Relaxed crystal structures

Mn2CoSn3 (Cmmm), relaxed in r2SCAN:
{"group": "Cmmm", "cell": {"a": 5.553, "b": 9.242, "c": 4.541}, "sites": [["Mn", "4e", 0.25, 0.25, 0], ["Co", "2a", 0, 0, 0], ["Sn", "2b", 0.5, 0, 0], ["Sn", "4j", 0, 0.166, 0.5]]}

Mn2CoPb3 (Cmmm), relaxed in r2SCAN:
{"group": "Cmmm", "cell": {"a": 5.788, "b": 9.559, "c": 4.781}, "sites": [["Mn", "4e", 0.25, 0.25, 0], ["Co", "2a", 0, 0, 0], ["Pb", "2b", 0.5, 0, 0], ["Pb", "4j", 0, 0.1674, 0.5]]}

Tc2CoSn3 (Cmmm), relaxed in r2SCAN:
{"group": "Cmmm", "cell": {"a": 5.371, "b": 9.607, "c": 4.495}, "sites": [["Tc", "4e", 0.25, 0.25, 0], ["Co", "2a", 0, 0, 0], ["Sn", "2b", 0.5, 0, 0], ["Sn", "4j", 0, 0.157, 0.5]]}

Mn2CoGe3 (Cmmm), relaxed in r2SCAN:
{"group": "Cmmm", "cell": {"a": 5.067, "b": 8.555, "c": 4.092}, "sites": [["Mn", "4e", 0.25, 0.25, 0], ["Co", "2a", 0, 0, 0], ["Ge", "2b", 0.5, 0, 0], ["Ge", "4j", 0, 0.1685, 0.5]]}

Mn2RhSn3 (Cmmm), relaxed in r2SCAN:
{"group": "Cmmm", "cell": {"a": 5.576, "b": 9.436, "c": 4.577}, "sites": [["Mn", "4e", 0.25, 0.25, 0], ["Rh", "2a", 0, 0, 0], ["Sn", "2b", 0.5, 0, 0], ["Sn", "4j", 0, 0.1674, 0.5]]}

Mn2RhGe3 (Cmmm), relaxed in r2SCAN:
{"group": "Cmmm", "cell": {"a": 5.132, "b": 9.016, "c": 4.153}, "sites": [["Mn", "4e", 0.25, 0.25, 0], ["Rh", "2a", 0, 0, 0], ["Ge", "2b", 0.5, 0, 0], ["Ge", "4j", 0, 0.1736, 0.5]]}
